Relaxed structures from a DFT study of interstitial H in amorphous In-Ga oxide (In:Ga = 3:1)

They can include metastable forms and reference structures, such as a clean host or a free molecule. Learned potentials proposed many of the starting structures, and made any amorphous part.

A periodic cell (Ga18HIn54O108, charge -1), relaxed in r2SCAN:
181
Lattice="13.2457 0 0 0 13.2457 0 0 0 13.2457" pbc="T T T"
O 8.165 6.941 0.041
In 3.647 8.254 0.035
O 5.594 11.828 0.008
O 10.035 4.976 0.107
O 1.892 11.338 0.256
In 13.068 11.342 0.267
O 6.544 1.187 0.376
Ga 7.161 8.433 0.443
O 3.522 0.249 0.471
In 12.082 4.993 0.593
In 12.873 1.693 0.671
O 11.419 10.041 0.748
O 3.444 6.163 0.895
O 6.466 3.779 0.986
O 3.624 3.287 1.094
In 8.115 5.162 1.078
O 11.848 13.125 1.077
In 9.72 0.421 1.272
O 9.045 2.46 1.43
O 0.991 5.085 1.463
In 12.206 8.21 1.669
In 5.301 13.128 1.66
In 9.347 10.15 1.824
O 1.014 8.456 1.873
O 8.568 12.099 1.885
In 2.159 12.54 1.933
O 1.141 1.163 1.99
Ga 7.222 2.323 1.976
O 12.195 3.323 1.987
In 4.802 4.898 2.045
O 3.984 8.78 2
O 7.407 9.059 2.14
O 11.803 6.234 2.293
O 6.601 6.012 2.425
O 0.299 11.491 2.487
In 2.058 6.777 2.552
In 2.859 2.253 2.693
O 10.351 8.437 2.796
O 6.642 0.88 3.045
O 9.372 4.951 2.951
Ga 4.533 10.136 3.045
O 5.694 11.525 2.957
O 3.603 0.39 3.179
In 10.382 3.027 3.232
Ga 0.21 4.276 3.155
In 11.975 12.663 3.236
O 10.437 0.898 3.312
Ga 10.32 6.538 3.405
O 2.963 11.098 3.42
O 10.654 11.065 3.531
O 3.655 5.921 3.614
In 1.173 9.875 3.582
O 7.2 3.288 3.688
O 4.369 3.394 3.671
In 7.529 12.222 3.729
O 1.579 3.19 3.997
O 0.866 5.781 4.047
In 7.076 8.483 4.055
In 7.519 5.276 4.177
O 12.684 8.72 4.175
O 8.675 7.14 4.333
Ga 11.025 9.461 4.299
O 12.318 3.455 4.443
O 7.923 10.333 4.626
In 5.692 2.188 4.729
O 2.151 8.369 4.709
O 5.145 9.295 4.659
In 4.025 7.424 5.035
O 12.495 0.21 5.117
In 3.306 12.599 5.056
In 2.997 4.367 5.151
O 11.115 6.291 5.154
O 6.087 6.801 5.209
O 9.829 2.928 5.315
O 5.253 0.23 5.452
In 0.442 2.013 5.502
In 0.142 7.048 5.456
O 1.155 11.046 5.455
O 8.478 12.937 5.566
O 10.247 9.222 5.915
O 2.1 0.776 6.034
In 10.412 0.892 5.95
In 11.501 4.293 6.097
O 8.12 5.33 6.273
O 2.867 6.083 6.28
In 9.524 7.249 6.283
O 4.374 3.221 6.37
In 8.915 10.862 6.38
O 6.822 2.398 6.591
In 2.076 9.511 6.642
O 3.537 11.183 6.63
In 13.036 12.047 6.663
In 6.785 0.168 6.804
O 1.593 3.407 6.755
In 5.283 10.014 6.805
O 12.075 2.182 6.912
Ga 6.757 6.458 6.929
H 12.424 10.262 6.925
O 3.978 8.404 7.045
O 10.853 12.247 6.99
In 8.659 3.384 7.056
O 12.95 5.563 7.071
O 0.572 8.19 7.109
O 6.851 11.22 7.277
O 7.691 7.978 7.36
In 3.041 1.989 7.586
Ga 5.801 3.631 7.717
O 9.442 1.548 7.812
O 5.495 5.52 7.827
O 10.417 4.363 7.875
Ga 0.971 4.561 8.05
In 3.655 6.554 8.131
O 10.428 7.507 8.16
In 12.137 8.826 8.168
O 4.095 0.38 8.433
O 9.277 10.403 8.407
O 0.84 12.438 8.484
In 3.038 11.897 8.642
Ga 10.618 11.6 8.749
O 6.84 0.222 8.824
In 11.232 2.468 8.83
O 7.487 3.876 8.755
O 4.802 2.787 8.974
In 11.534 5.831 9.009
O 4.747 10.467 8.996
O 2.409 5.18 9.052
O 2.117 9.852 9.07
O 12.873 4.183 9.317
In 8.682 8.425 9.262
O 11.965 10.519 9.384
O 2.004 2.335 9.493
In 6.535 11.441 9.55
O 12.708 7.431 9.679
In 8.527 1.044 9.805
O 4.359 7.555 9.846
O 10.297 13.077 9.773
Ga 5.198 1.096 9.871
Ga 3.708 9.266 9.996
Ga 8.448 4.643 10.14
O 7.786 6.57 10.16
In 0.94 0.645 10.258
O 12.396 1.647 10.29
O 9.618 2.793 10.258
In 3.514 3.848 10.304
In 0.575 10.9 10.278
O 7.422 9.72 10.381
O 10.16 5.391 10.514
O 2.259 12.247 10.666
O 5.127 12.675 10.823
O 6.824 1.516 10.993
In 5.921 6.712 11.043
O 9.953 8.593 11.013
In 0.208 3.441 11.183
O 7.835 12.27 11.21
O 5.131 4.829 11.308
O 4.356 2.123 11.411
Ga 11.01 12.913 11.47
In 0.166 7.483 11.584
Ga 8.557 10.59 11.601
O 12.797 12.42 11.612
O 3.575 9.745 11.746
O 13.102 9.638 11.83
O 10.336 11.151 11.766
O 7.97 4.128 11.913
O 2.211 4.012 11.955
In 9.785 6.744 12.032
Ga 11.204 9.49 12.098
In 6.132 3.116 12.216
O 0.044 5.434 12.168
Ga 6.484 13.132 12.186
O 1.001 1.608 12.269
In 9.833 3.04 12.347
O 2.066 7.218 12.294
In 3.649 11.803 12.279
O 9.979 0.856 12.472
O 11.93 3.102 12.649
O 5.676 7.938 12.719
In 2.911 2.067 12.857
O 11.626 7.613 12.874
Ga 1.978 5.473 13.074
O 8.428 9.722 13.184

A periodic cell (Ga18HIn54O108, charge -1), relaxed in HSE06:
181
Lattice="13.2457 0 0 0 13.2457 0 0 0 13.2457" pbc="T T T"
In 3.66 8.249 0.036
O 5.559 11.839 0.004
O 10.039 4.948 0.09
O 8.196 6.92 0.06
O 1.867 11.369 0.26
In 13.054 11.354 0.278
O 6.53 1.178 0.366
O 3.51 0.256 0.475
Ga 7.173 8.399 0.452
In 12.077 4.971 0.608
In 12.886 1.688 0.672
O 11.425 10.039 0.735
O 3.438 6.166 0.905
O 6.473 3.765 0.965
O 3.605 3.289 1.111
In 8.121 5.136 1.07
O 11.866 13.134 1.096
In 9.738 0.421 1.294
O 9.043 2.441 1.454
O 0.991 5.084 1.479
In 12.196 8.208 1.65
In 5.291 13.133 1.651
In 9.348 10.145 1.815
O 0.987 8.445 1.911
O 8.595 12.095 1.901
In 2.151 12.548 1.94
O 1.155 1.176 1.982
Ga 7.219 2.317 1.971
O 12.203 3.32 1.999
In 4.792 4.894 2.046
O 3.975 8.827 1.972
O 7.428 9.029 2.146
O 11.777 6.246 2.264
O 6.598 5.971 2.409
O 0.304 11.498 2.502
In 2.039 6.767 2.56
In 2.857 2.257 2.707
O 10.361 8.444 2.787
O 9.377 4.942 2.943
O 5.684 11.536 2.946
O 6.636 0.876 3.035
Ga 4.513 10.154 3.053
O 3.598 0.397 3.173
In 10.392 3.017 3.238
Ga 0.221 4.271 3.169
O 10.464 0.9 3.308
In 11.982 12.661 3.255
Ga 10.316 6.538 3.398
O 2.948 11.119 3.446
O 10.673 11.062 3.51
O 3.646 5.927 3.61
In 1.16 9.876 3.598
O 7.187 3.29 3.681
O 4.37 3.392 3.68
In 7.519 12.225 3.716
O 1.592 3.2 4.013
O 0.838 5.798 4.048
In 7.083 8.498 4.064
In 7.529 5.276 4.154
O 12.679 8.723 4.21
O 8.675 7.138 4.325
Ga 11.025 9.466 4.29
O 12.33 3.448 4.453
O 7.89 10.351 4.623
In 5.705 2.199 4.735
O 2.165 8.382 4.708
O 5.14 9.302 4.652
In 4.029 7.43 5.026
O 12.51 0.211 5.131
In 3.333 12.63 5.054
In 3.022 4.36 5.161
O 11.107 6.283 5.15
O 6.097 6.828 5.199
O 9.848 2.908 5.317
O 5.269 0.248 5.456
In 0.453 2.016 5.519
In 0.115 7.053 5.459
O 1.104 11.004 5.483
O 8.479 12.918 5.571
O 10.193 9.231 5.871
O 2.123 0.796 6.02
In 10.435 0.895 5.973
In 11.515 4.289 6.096
O 8.115 5.303 6.235
O 2.925 6.074 6.27
In 9.54 7.26 6.273
O 4.387 3.212 6.376
In 8.88 10.85 6.375
O 6.834 2.395 6.595
In 2.065 9.498 6.631
O 3.505 11.202 6.623
In 13.025 12.034 6.679
In 6.799 0.164 6.799
O 1.605 3.407 6.765
In 5.238 10.041 6.796
O 12.087 2.193 6.918
Ga 6.777 6.442 6.903
H 12.369 10.23 6.935
In 8.671 3.385 7.045
O 3.968 8.418 7.041
O 10.882 12.273 7.007
O 12.957 5.552 7.065
O 0.581 8.172 7.112
O 6.823 11.208 7.27
O 7.739 7.928 7.368
In 3.054 1.993 7.585
Ga 5.815 3.627 7.723
O 9.456 1.56 7.811
O 5.514 5.519 7.809
O 10.434 4.361 7.865
Ga 0.982 4.565 8.056
In 3.683 6.554 8.121
O 10.461 7.516 8.142
In 12.171 8.82 8.197
O 4.077 0.381 8.445
O 9.283 10.4 8.378
O 0.838 12.449 8.482
In 3.016 11.904 8.642
O 7.51 3.89 8.74
Ga 10.614 11.597 8.743
O 6.853 0.203 8.812
In 11.239 2.48 8.828
O 4.815 2.786 8.98
O 2.442 5.178 9.031
In 11.534 5.833 9.003
O 4.727 10.485 8.997
O 2.104 9.875 9.089
O 12.893 4.216 9.335
In 8.697 8.42 9.258
O 11.969 10.53 9.385
O 2.03 2.334 9.485
In 6.517 11.443 9.552
O 12.71 7.417 9.695
In 8.523 1.056 9.784
O 4.351 7.57 9.836
O 10.268 13.059 9.787
Ga 5.188 1.096 9.874
Ga 3.694 9.28 9.997
Ga 8.428 4.674 10.14
O 7.759 6.577 10.165
In 0.953 0.667 10.252
O 12.432 1.681 10.261
O 9.639 2.77 10.256
In 3.515 3.845 10.303
O 7.435 9.728 10.347
In 0.56 10.924 10.292
O 10.14 5.411 10.491
O 2.239 12.261 10.671
O 5.113 12.681 10.822
O 6.82 1.51 10.973
In 5.898 6.713 11.029
O 9.948 8.57 11.012
In 0.206 3.453 11.196
O 7.803 12.25 11.224
O 5.142 4.825 11.284
O 4.358 2.136 11.422
Ga 10.973 12.881 11.483
In 0.167 7.479 11.593
Ga 8.529 10.579 11.607
O 12.765 12.421 11.628
O 13.095 9.634 11.814
O 3.586 9.745 11.755
O 10.308 11.127 11.766
O 7.982 4.102 11.894
O 2.211 4.027 11.951
In 9.8 6.732 12.039
Ga 11.204 9.485 12.084
In 6.144 3.113 12.197
O 0.038 5.434 12.199
Ga 6.463 13.129 12.184
O 1.012 1.626 12.268
In 9.848 3.023 12.326
O 2.053 7.225 12.324
In 3.628 11.805 12.285
O 9.989 0.848 12.499
O 11.937 3.087 12.659
O 5.686 7.909 12.724
In 2.918 2.077 12.865
O 11.625 7.62 12.862
Ga 1.971 5.475 13.087
O 8.41 9.711 13.187

A periodic cell (Ga18HIn54O108, charge -1), relaxed in r2SCAN:
181
Lattice="13.2457 0 0 0 13.2457 0 0 0 13.2457" pbc="T T T"
In 3.652 8.293 0.037
O 10.072 4.945 0.066
O 8.207 6.929 0.066
In 0.032 11.036 0.292
O 2.079 11.253 0.331
O 3.666 0.237 0.448
O 7.026 0.83 0.443
Ga 7.214 8.451 0.41
In 12.795 1.409 0.461
In 12.117 4.931 0.613
O 11.425 10.024 0.737
In 9.226 0.461 0.921
O 3.451 6.213 0.863
O 3.697 3.316 1.044
O 6.496 3.648 0.996
In 8.152 5.097 1.056
O 0.994 5.162 1.421
O 11.24 0.577 1.552
O 1.315 1.295 1.581
O 9.03 2.462 1.648
In 5.406 13.066 1.618
In 12.175 8.218 1.708
O 0.98 8.573 1.844
In 9.331 10.176 1.87
In 2.15 12.606 1.919
In 4.778 4.93 2.028
O 3.924 8.796 2.029
O 8.551 12.099 2.018
O 12.19 3.376 2.071
O 7.38 9.088 2.109
Ga 7.251 2.393 2.193
O 11.737 6.264 2.229
O 6.594 5.949 2.379
O 0.224 11.6 2.387
In 2.022 6.857 2.496
In 2.9 2.304 2.644
O 10.292 8.455 2.82
O 9.332 4.968 2.933
O 5.623 11.535 3.027
O 6.548 0.919 3.085
Ga 4.413 10.171 3.082
O 3.56 0.425 3.16
Ga 0.194 4.273 3.164
In 11.771 12.746 3.234
In 10.446 2.865 3.272
Ga 10.256 6.557 3.339
O 2.856 11.148 3.512
O 3.595 5.971 3.591
O 10.626 11.029 3.554
O 4.369 3.443 3.681
In 1.035 10.003 3.659
O 7.172 3.312 3.843
In 7.477 12.235 3.823
O 1.603 3.219 3.928
O 10.314 0.871 3.984
O 0.82 5.823 3.984
In 6.988 8.498 4.006
O 12.638 8.697 4.068
In 7.527 5.302 4.176
O 8.603 7.186 4.31
Ga 11.005 9.45 4.342
O 12.386 3.458 4.572
O 13.092 0.181 4.679
O 2.06 8.432 4.744
O 5.081 9.31 4.661
O 7.914 10.283 4.653
In 5.642 2.225 4.807
In 3.934 7.463 5.03
In 3.363 12.675 5.037
In 2.976 4.401 5.127
O 11.067 6.414 5.099
O 6.015 6.812 5.176
O 9.842 3.191 5.349
In 0.479 2.035 5.441
In 0.197 7.104 5.414
O 5.276 0.242 5.46
O 0.781 10.891 5.641
O 8.33 12.856 5.69
In 10.256 0.826 6.01
In 11.41 4.516 5.982
O 10.367 9.206 6.042
O 2.187 0.814 6.058
In 9.427 7.277 6.242
O 8.105 5.397 6.304
O 2.759 6.109 6.274
O 4.375 3.28 6.385
In 8.856 10.821 6.42
O 3.484 11.193 6.579
In 13.139 12.516 6.588
O 6.809 2.405 6.653
O 1.589 3.418 6.709
In 1.973 9.556 6.726
In 5.231 10.002 6.791
O 10.935 12.134 6.815
In 6.692 0.188 6.926
Ga 6.698 6.501 6.894
O 12.23 1.454 6.966
O 0.337 8.32 7.039
O 3.906 8.408 7.044
In 8.672 3.4 7.084
O 12.94 5.611 7.051
O 7.6 8.049 7.331
O 6.8 11.186 7.322
In 3.099 1.999 7.572
Ga 5.814 3.67 7.744
O 9.422 1.522 7.795
O 5.463 5.551 7.81
O 10.558 4.196 7.857
Ga 0.981 4.582 7.993
In 3.628 6.554 8.118
In 11.887 8.645 8.095
O 10.262 7.315 8.169
O 1.075 12.523 8.335
O 4.296 0.399 8.368
O 9.333 10.379 8.428
Ga 10.713 11.595 8.618
In 3.157 11.955 8.608
In 11.277 2.277 8.735
O 7.487 3.969 8.727
O 12.199 10.517 8.777
O 6.959 0.197 8.916
O 4.855 2.81 9.019
O 2.406 5.173 9.04
In 11.532 5.69 9.034
O 2.13 9.78 9.005
O 4.734 10.464 8.984
In 8.609 8.367 9.248
O 12.935 4.103 9.271
O 2.083 2.315 9.415
In 6.554 11.403 9.544
O 12.588 7.38 9.667
O 10.438 13.045 9.689
O 4.358 7.548 9.827
Ga 5.27 1.109 9.915
In 8.624 0.934 9.999
Ga 3.703 9.252 9.97
In 0.613 10.863 10.047
In 0.999 0.633 10.11
O 9.623 2.787 10.139
Ga 8.402 4.679 10.139
O 7.752 6.569 10.176
O 12.399 1.592 10.298
In 3.51 3.829 10.316
O 7.403 9.671 10.374
O 10.135 5.351 10.537
H 12.824 12.334 10.451
O 2.313 12.204 10.621
O 5.175 12.648 10.814
O 9.918 8.612 10.993
O 6.834 1.49 11.08
In 5.888 6.735 11.058
In 0.234 3.416 11.169
O 7.912 12.194 11.178
O 5.131 4.843 11.311
Ga 11.165 12.913 11.435
O 4.365 2.119 11.451
In 0.149 7.461 11.534
Ga 8.669 10.497 11.508
O 10.452 11.117 11.569
O 3.586 9.721 11.715
O 13.104 9.695 11.705
O 7.981 4.12 11.904
O 2.215 4.026 11.958
In 9.818 6.747 12.041
O 1.066 1.584 12.058
O 13.242 5.418 12.117
Ga 11.212 9.478 12.117
O 9.853 0.887 12.193
In 6.129 3.148 12.201
In 9.948 3.115 12.164
Ga 6.554 13.011 12.178
O 2.033 7.251 12.289
In 3.696 11.784 12.252
O 11.985 3.056 12.659
O 5.697 7.961 12.731
O 12.525 12.778 12.676
O 11.642 7.656 12.823
In 2.866 2.028 12.897
Ga 1.979 5.499 13.051
O 8.502 9.75 13.168
O 5.632 11.721 13.229

A periodic cell (Ga18HIn54O108, charge -1), relaxed in HSE06:
181
Lattice="13.2457 0 0 0 13.2457 0 0 0 13.2457" pbc="T T T"
O 10.066 4.914 0.036
O 8.206 6.903 0.039
In 3.654 8.275 0.042
In 0.021 11.04 0.29
O 2.051 11.3 0.313
O 7.036 0.807 0.434
In 12.797 1.368 0.429
Ga 7.212 8.418 0.41
O 3.666 0.246 0.464
In 12.098 4.913 0.643
O 11.432 10.016 0.721
O 3.435 6.203 0.88
In 9.225 0.478 0.956
O 6.526 3.632 0.962
O 3.678 3.311 1.067
In 8.143 5.097 1.051
O 0.987 5.138 1.446
O 11.253 0.579 1.566
O 1.287 1.288 1.588
In 5.416 13.072 1.596
O 9.022 2.432 1.731
In 12.167 8.242 1.714
O 0.969 8.55 1.879
In 9.308 10.182 1.859
In 2.142 12.612 1.923
In 4.752 4.926 2.049
O 3.93 8.834 1.997
O 8.544 12.101 2.023
O 12.147 3.426 2.132
O 7.383 9.052 2.105
Ga 7.237 2.408 2.213
O 11.696 6.306 2.19
O 6.569 5.912 2.378
O 0.229 11.591 2.383
In 1.985 6.822 2.5
In 2.871 2.303 2.65
O 10.279 8.488 2.809
O 9.303 5.019 2.886
O 5.612 11.55 3.005
O 6.532 0.922 3.077
Ga 4.404 10.185 3.074
O 3.516 0.434 3.178
Ga 0.188 4.269 3.207
In 11.801 12.761 3.243
In 10.444 2.864 3.304
Ga 10.234 6.589 3.321
O 10.628 11.062 3.515
O 2.851 11.156 3.515
O 3.567 5.975 3.596
O 4.348 3.432 3.692
In 1.041 10.005 3.67
O 7.127 3.334 3.846
In 7.456 12.228 3.816
O 1.611 3.233 3.947
O 10.37 0.891 4.042
O 0.765 5.85 3.99
In 6.97 8.495 4.002
O 12.612 8.746 4.071
In 7.549 5.307 4.166
O 8.595 7.199 4.309
Ga 10.974 9.492 4.326
O 12.416 3.444 4.626
O 5.056 9.313 4.65
O 7.854 10.286 4.639
O 13.127 0.181 4.684
In 5.633 2.229 4.816
O 2.04 8.432 4.768
In 3.917 7.467 5.025
In 3.363 12.691 5.041
In 2.997 4.387 5.146
O 11.069 6.446 5.079
O 6.011 6.842 5.173
O 9.818 3.351 5.279
In 0.138 7.151 5.392
O 5.284 0.249 5.467
In 0.495 2.035 5.469
O 0.799 10.887 5.647
O 8.34 12.804 5.692
In 10.302 0.724 6.038
In 11.424 4.555 5.966
O 10.285 9.238 5.99
O 2.202 0.822 6.078
In 9.442 7.296 6.233
O 8.115 5.412 6.287
O 2.825 6.091 6.276
O 4.394 3.267 6.398
In 8.767 10.759 6.428
O 6.831 2.401 6.644
O 3.466 11.213 6.583
In 13.189 12.518 6.586
O 1.607 3.425 6.728
In 1.963 9.553 6.736
In 5.182 10.017 6.774
O 11.03 12.118 6.846
In 6.716 0.192 6.913
Ga 6.719 6.509 6.872
O 12.252 1.434 6.967
In 8.702 3.397 7.04
O 12.948 5.632 7.043
O 0.314 8.338 7.029
O 3.889 8.419 7.043
O 7.641 8.039 7.332
O 6.757 11.167 7.312
In 3.115 2.006 7.581
O 9.45 1.52 7.735
Ga 5.843 3.666 7.747
O 10.6 4.165 7.835
O 5.499 5.552 7.8
Ga 1.001 4.618 7.988
In 3.673 6.55 8.11
O 10.299 7.326 8.157
In 11.951 8.6 8.199
O 1.092 12.515 8.339
O 4.306 0.409 8.376
O 9.312 10.4 8.414
Ga 10.721 11.572 8.616
In 3.163 11.973 8.61
In 11.291 2.252 8.708
O 7.534 3.971 8.688
O 6.996 0.165 8.893
O 12.171 10.471 8.873
O 4.89 2.82 9.033
O 2.455 5.171 9.021
In 11.526 5.659 9.028
O 2.111 9.776 9.016
O 4.713 10.476 8.989
In 8.623 8.37 9.242
O 12.989 4.166 9.296
O 2.136 2.291 9.427
In 6.54 11.401 9.534
O 12.609 7.312 9.71
O 10.447 13.022 9.707
O 4.353 7.564 9.818
Ga 5.264 1.113 9.921
In 8.624 0.915 9.989
Ga 3.685 9.263 9.975
In 1.016 0.638 10.112
O 9.672 2.712 10.109
Ga 8.353 4.742 10.114
O 7.708 6.589 10.146
In 0.625 10.878 10.065
O 12.464 1.658 10.25
In 3.519 3.827 10.315
O 7.406 9.674 10.348
O 10.103 5.352 10.506
H 12.874 12.36 10.455
O 2.336 12.207 10.617
O 5.182 12.652 10.806
In 5.862 6.744 11.046
O 9.916 8.576 10.987
O 6.838 1.481 11.058
In 0.24 3.419 11.18
O 7.904 12.182 11.174
O 5.148 4.843 11.288
O 4.384 2.132 11.466
Ga 8.633 10.482 11.516
Ga 11.078 12.861 11.48
In 0.15 7.442 11.572
O 10.415 11.079 11.58
O 3.585 9.712 11.727
O 13.101 9.688 11.707
O 7.995 4.093 11.842
O 2.22 4.028 11.952
In 9.837 6.725 12.045
O 1.084 1.58 12.066
In 9.975 3.12 12.097
Ga 11.213 9.459 12.105
O 9.841 0.882 12.227
In 6.153 3.152 12.172
O 13.242 5.403 12.17
Ga 6.556 13.01 12.168
O 2.025 7.239 12.316
In 3.692 11.78 12.255
O 11.991 3.035 12.677
O 5.693 7.939 12.728
O 12.483 12.756 12.658
O 11.636 7.654 12.814
In 2.882 2.032 12.897
Ga 1.964 5.481 13.07
O 8.482 9.731 13.169
O 5.614 11.733 13.212

A periodic cell (Ga18HIn54O108, charge -1), relaxed in r2SCAN:
181
Lattice="13.2457 0 0 0 13.2457 0 0 0 13.2457" pbc="T T T"
O 5.618 11.871 0.005
O 10.041 4.956 0.105
O 8.226 6.971 0.084
In 3.722 8.29 0.169
O 1.863 11.378 0.191
In 13.03 11.372 0.193
O 3.523 0.237 0.414
O 6.546 1.223 0.374
Ga 7.218 8.467 0.449
In 12.102 5.114 0.508
In 12.844 1.774 0.653
O 11.383 10.087 0.724
O 6.49 3.796 1.038
O 3.452 6.192 1.004
O 3.701 3.269 1.123
In 8.123 5.177 1.078
O 11.872 13.188 1.063
In 9.748 0.402 1.213
O 9.071 2.438 1.4
O 0.961 5.154 1.458
In 12.192 8.217 1.65
In 5.316 13.138 1.655
O 1.021 8.483 1.835
In 9.36 10.173 1.816
O 1.217 1.256 1.866
O 12.169 3.387 1.934
O 8.575 12.116 1.903
In 2.142 12.574 1.883
Ga 7.255 2.319 1.982
In 4.805 4.923 2.098
O 3.954 8.779 2.143
O 7.414 9.114 2.146
O 11.799 6.228 2.3
O 6.597 6.046 2.45
O 0.284 11.543 2.419
In 2.03 6.827 2.62
In 2.873 2.307 2.734
O 10.305 8.441 2.788
O 6.671 0.874 3.036
O 9.358 4.953 2.96
O 5.658 11.544 3.016
O 3.648 0.425 3.093
Ga 0.156 4.349 3.134
Ga 4.473 10.176 3.142
In 10.376 3.021 3.223
O 10.438 0.896 3.29
In 11.976 12.666 3.27
Ga 10.307 6.545 3.388
In 1.098 9.904 3.536
O 2.893 11.156 3.453
O 10.647 11.066 3.554
O 7.244 3.275 3.707
O 4.388 3.43 3.722
O 3.608 5.936 3.693
In 7.532 12.208 3.756
O 1.555 3.264 3.982
In 7.029 8.48 4.039
O 12.634 8.657 4.009
O 0.803 5.827 4.087
In 7.504 5.277 4.181
O 8.646 7.155 4.335
Ga 11.023 9.45 4.29
O 12.291 3.466 4.423
In 5.729 2.21 4.743
O 2.073 8.413 4.736
O 5.124 9.293 4.713
O 7.93 10.304 4.692
In 3.454 12.696 4.984
In 3.941 7.453 5.111
O 12.471 0.254 5.152
In 2.978 4.398 5.198
O 11.074 6.274 5.164
O 6.023 6.806 5.21
O 9.837 2.894 5.349
O 5.377 0.235 5.421
In 0.446 2.017 5.449
O 0.729 10.961 5.382
In 0.006 7.089 5.47
O 8.488 12.896 5.602
O 2.233 0.907 5.857
In 10.433 0.865 5.961
O 10.384 9.192 5.989
In 11.494 4.275 6.111
O 8.067 5.318 6.276
In 9.45 7.222 6.269
O 4.348 3.237 6.4
O 2.784 6.1 6.364
In 8.954 10.829 6.432
O 3.573 11.225 6.475
O 6.799 2.396 6.626
In 1.884 9.606 6.59
In 6.835 0.162 6.845
O 1.55 3.412 6.785
In 5.227 9.98 6.817
In 13.019 12.039 6.843
Ga 6.688 6.447 6.922
O 12.119 2.227 6.977
O 0.118 8.48 6.968
O 10.841 12.212 7.007
In 8.633 3.352 7.077
O 12.907 5.574 7.149
O 3.795 8.467 7.094
O 7.59 7.992 7.346
O 6.818 11.16 7.379
In 2.972 2.02 7.604
Ga 5.757 3.654 7.732
O 9.443 1.477 7.846
O 5.416 5.538 7.832
H 13.22 1.115 7.908
O 10.379 4.345 7.878
O 0.502 0.322 8.148
Ga 0.926 4.543 8.095
O 1.342 11.011 8.092
In 3.588 6.607 8.21
O 10.226 7.381 8.181
In 11.727 8.886 8.172
O 4.079 0.456 8.414
O 9.488 10.24 8.406
In 3.132 11.934 8.535
O 7.444 3.922 8.738
O 6.789 0.208 8.855
In 11.156 2.516 8.875
O 12.122 10.797 8.91
Ga 10.484 11.779 8.902
O 4.754 2.822 9.001
In 11.479 5.816 9.03
O 2.312 5.226 9.147
O 4.53 10.397 9.061
In 8.553 8.365 9.271
O 12.793 4.08 9.361
O 1.896 2.431 9.602
In 6.391 11.41 9.58
O 12.459 7.516 9.684
In 8.551 0.862 9.888
Ga 5.191 1.136 9.886
O 4.473 7.522 9.883
O 1.834 8.948 9.923
O 12.014 1.204 10.228
Ga 8.387 4.613 10.166
O 7.766 6.545 10.22
Ga 3.641 9.133 10.221
In 0.622 10.714 10.166
In 0.831 0.652 10.335
O 9.519 2.725 10.259
In 3.512 3.872 10.354
O 7.389 9.752 10.353
O 10.126 5.309 10.535
O 2.186 12.217 10.478
O 5.077 12.677 10.804
O 6.802 1.503 11.003
O 9.87 8.614 11.001
In 5.925 6.665 11.141
In 0.357 3.624 11.219
In 0.529 7.654 11.248
O 7.834 12.277 11.184
Ga 11.103 13.015 11.221
O 4.321 2.113 11.432
O 5.13 4.795 11.378
Ga 8.616 10.58 11.528
O 12.851 12.361 11.527
O 10.403 11.155 11.551
O 13.022 9.625 11.785
O 7.942 4.117 11.944
O 3.832 9.787 11.911
In 9.796 6.734 12.013
O 2.28 4.072 12.066
O 0.142 5.612 12.101
Ga 11.18 9.415 12.116
O 0.956 1.691 12.22
In 3.622 11.838 12.236
Ga 6.485 13.147 12.187
In 9.849 3.05 12.327
In 6.116 3.083 12.283
O 2.222 7.267 12.332
O 10 0.829 12.377
O 11.983 3.194 12.536
O 5.716 7.878 12.821
In 2.884 2.08 12.909
O 11.547 7.611 12.912
Ga 2.005 5.576 13.125
O 8.44 9.789 13.158
